Relaxed structures from a DFT study of these cases:
- bulk tetragonal (P4mm) BaTiO3; stress-free
- bulk bcc Fe; stress-free
- a shorted capacitor of tetragonal (P4mm) BaTiO3 (001) between Fe(001) electrodes; 17 cation planes thick, ending in BaO, bcc Fe strained to fit the film, abrupt single-domain model

They can include metastable forms, forms that only their symmetry keeps from distorting, and reference structures, such as a clean host or a free molecule. Many lattices were held, and may come from another functional. Learned potentials proposed many of the starting structures, and made any amorphous part.

A periodic stack of film and electrode (9 Ba, 14 Fe, 25 O and 8 Ti atoms, net moment 37.8 μB), relaxed in r2SCAN+rVV10 with its third lattice vector free:
56
Lattice="3.9652 0 0 0 3.9652 0 0 0 45.7752" pbc="T T T"
Ba 0 0 0.117
O 1.983 0 1.96
O 0 1.983 1.96
Ti 1.983 1.983 2.07
O 1.983 1.983 3.925
Ba 0 0 4.063
O 1.983 0 6.009
O 0 1.983 6.009
Ti 1.983 1.983 6.139
O 1.983 1.983 7.987
Ba 0 0 8.101
O 1.983 0 10.063
O 0 1.983 10.063
Ti 1.983 1.983 10.191
O 1.983 1.983 12.044
Ba 0 0 12.147
O 1.983 0 14.115
O 0 1.983 14.115
Ti 1.983 1.983 14.232
O 1.983 1.983 16.097
Ba 0 0 16.184
O 1.983 0 18.154
O 0 1.983 18.154
Ti 1.983 1.983 18.251
O 1.983 1.983 20.141
Ba 0 0 20.203
O 1.983 0 22.18
O 0 1.983 22.18
Ti 1.983 1.983 22.239
Ba 0 0 24.2
O 1.983 1.983 24.179
O 1.983 0 26.194
O 0 1.983 26.194
Ti 1.983 1.983 26.202
Ba 0 0 28.175
O 1.983 1.983 28.209
O 1.983 0 30.204
O 0 1.983 30.204
Ti 1.983 1.983 30.185
Ba 0 0 32.055
O 1.983 1.983 32.257
Fe 1.983 1.983 34.261
Fe 0 0 34.783
Fe 1.983 0 36.033
Fe 0 1.983 36.033
Fe 0 0 37.503
Fe 1.983 1.983 37.485
Fe 1.983 0 38.95
Fe 0 1.983 38.95
Fe 0 0 40.401
Fe 1.983 1.983 40.416
Fe 1.983 0 41.871
Fe 0 1.983 41.871
Fe 0 0 43.128
Fe 1.983 1.983 43.665
O 1.983 1.983 45.596
